Relaxed surfaces of Ca2Au3Ga2 (Cmcm)

Miller indices refer to the conventional cell with roughly a = 4.2 Å, b = 19.1 Å, c = 7.3 Å. A slab's termination, or an adsorbate's site, needn't be the most stable one. Unless it was free, the lattice is the bulk crystal's, which may come from another functional.

A (112) slab (24 Au, 16 Ca and 16 Ga atoms), relaxed in PBEsol:
56
Lattice="9.7794 0 0 -1.8136 10.9993 0 0 0 24.8534" pbc="T T F"
Ga 4.616 9.135 7.614
Ca 5.978 6.309 7.867
Au 5.707 0.544 7.995
Ga 5.741 3.131 8.052
Au 8.064 4.233 8.148
Ca 8.689 1.236 8.345
Ga 3.389 4.737 8.427
Au 7.051 9.16 8.413
Au -0.225 10.091 8.426
Ca 2.968 1.705 8.641
Au 0.914 4.027 8.648
Ca 0.13 7.017 8.618
Au 3.29 7.263 8.91
Ga 2.227 9.712 9.044
Ga 5.687 1.242 10.453
Au 7.201 7.197 10.455
Au 4.74 3.59 10.561
Au 0.767 2.067 10.74
Ca 5.073 9.306 10.715
Ga 4.891 6.152 10.826
Ca 7.851 4.195 11.052
Ga 2.229 7.875 11.218
Au 8.095 1.103 11.272
Ca 1.989 4.771 11.33
Ca -0.879 10.018 11.263
Au -0.148 6.985 11.559
Au 2.328 10.414 11.699
Ga 3.097 1.813 11.808
Ga 4.869 4.337 13.046
Au 3.824 6.736 13.154
Au 6.3 10.165 13.294
Ca 5.976 1.379 13.524
Au -0.129 5.047 13.581
Ca 7.032 7.132 13.59
Ga 3.923 9.275 13.635
Ca 0.115 1.956 13.801
Ga 1.261 10.998 14.028
Au 7.199 4.083 14.113
Ca 1.08 7.844 14.139
Au 3.226 2.561 14.293
Ga 2.279 4.909 14.4
Au -1.049 9.952 14.398
Ga 3.926 7.438 15.809
Au 2.863 9.887 15.943
Au 7.051 2.124 16.205
Ca 4.998 4.446 16.213
Ca 6.023 10.133 16.235
Ga 4.577 1.414 16.426
Au 6.377 7.059 16.427
Au -0.898 7.99 16.44
Ca -0.724 4.914 16.508
Au -0.098 1.918 16.705
Ga 2.225 3.02 16.801
Au 2.259 5.607 16.858
Ca 0.175 10.841 16.987
Ga 1.537 8.015 17.239

A (010) slab (12 Au, 8 Ca and 8 Ga atoms), relaxed in PBEsol:
28
Lattice="4.2114 0 0 0 7.3029 0 0 0 33.0576" pbc="T T F"
Au 0 5.477 7.815
Ga 2.106 4.098 8.085
Ga 2.106 6.857 8.085
Ca 0 1.826 8.585
Au 2.106 0.452 10.472
Au 2.106 3.2 10.472
Ca 0 5.477 10.821
Ca 0 1.826 12.72
Au 2.106 4.066 13.01
Au 2.106 6.888 13.01
Ca 0 5.477 14.711
Ga 2.106 0.39 15.449
Ga 2.106 3.262 15.449
Au 0 1.826 15.995
Au 2.106 5.477 17.063
Ga 0 4.041 17.608
Ga 0 6.913 17.608
Ca 2.106 1.826 18.346
Au 0 0.415 20.048
Au 0 3.237 20.048
Ca 2.106 5.477 20.338
Ca 2.106 1.826 22.237
Au 0 4.103 22.585
Au 0 6.851 22.585
Ca 2.106 5.477 24.473
Ga 0 0.446 24.972
Ga 0 3.205 24.972
Au 2.106 1.826 25.243

A (111) slab (18 Au, 12 Ca and 12 Ga atoms), relaxed in PBEsol:
42
Lattice="8.4301 0 0 1.0519 9.7226 0 0 0 25.084" pbc="T T F"
Ca 4.792 7.172 7.681
Ga 5.824 4.25 7.785
Au 6.336 1.768 8.065
Ga 1.578 6.427 8.108
Ca 3.428 1.647 8.59
Au 3.531 4.76 8.806
Au 7.693 5.697 8.813
Au 2.417 8.733 8.881
Au 0.482 1.558 9.113
Ga 1.212 3.961 9.65
Ca 7.841 8.836 9.718
Au 4.858 8.547 10.277
Ga 5.599 6.063 10.368
Ca 6.844 3.079 10.612
Ca 2.662 6.643 11.103
Ga 3.827 3.695 11.22
Au 4.538 1.203 11.276
Ga 8.101 5.853 11.463
Ca 1.535 0.779 11.849
Au 1.472 3.985 12.319
Au 8.841 8.118 12.432
Au 6.968 0.92 12.652
Au 5.907 5.053 12.765
Ca 5.843 8.259 13.235
Ga 7.708 3.185 13.621
Au 2.84 7.835 13.808
Ga 3.551 5.343 13.864
Ca 4.716 2.395 13.981
Ca 8.965 5.959 14.472
Ga 1.779 2.976 14.716
Au 2.52 0.491 14.807
Ca 7.968 0.202 15.366
Ga 6.166 5.077 15.434
Au 6.896 7.48 15.971
Au 4.962 0.305 16.203
Au 8.116 3.341 16.271
Au 3.847 4.278 16.278
Ca 3.95 7.391 16.494
Ga 5.8 2.611 16.976
Au 1.043 7.27 17.019
Ga 1.554 4.788 17.299
Ca 2.586 1.866 17.403

A (041) slab (18 Au, 12 Ca and 12 Ga atoms), relaxed in PBEsol:
42
Lattice="4.2114 0 0 -2.1057 17.4508 0 0 0 26.7096" pbc="T T F"
Ca -0.004 3.245 7.868
Ca 2.104 16.422 7.898
Ga 2.102 5.452 8.42
Au 2.105 1.065 8.463
Au -0.001 14.109 8.64
Ga -0.001 9.365 8.698
Au -0.004 6.76 8.845
Au 2.1 3.365 9.979
Ga 2.102 7.759 10.013
Au 2.103 10.432 9.978
Ga -0.003 11.918 10.018
Au -0.002 16.405 10.207
Ca 2.104 14.172 10.779
Ca 0.001 0.978 11.216
Ca -0.002 5.146 11.471
Ca -0.002 9.263 11.954
Au 2.103 7.173 12.529
Ga 2.104 11.497 12.516
Au 2.109 2.751 12.585
Ga 0 15.732 12.682
Au -0.001 12.991 12.751
Ga 2.105 13.944 14.028
Au 2.107 16.684 13.958
Au 2.103 9.474 14.124
Ga 2.108 0.728 14.194
Au 2.108 5.052 14.18
Ca 0.002 2.962 14.756
Ca 0.002 7.078 15.238
Ca -0.001 11.246 15.494
Ca 0.001 15.503 15.93
Au 2.108 13.27 16.503
Ga 0.003 0.306 16.691
Au 2.108 1.792 16.732
Ga 2.109 4.465 16.696
Au 2.112 8.859 16.731
Au 0.004 5.464 17.865
Ga 0.001 2.859 18.012
Au 2.106 15.566 18.07
Au 2.106 11.159 18.247
Ga 2.11 6.772 18.29
Ca 0.004 8.98 18.842
Ca 0.001 13.253 18.811
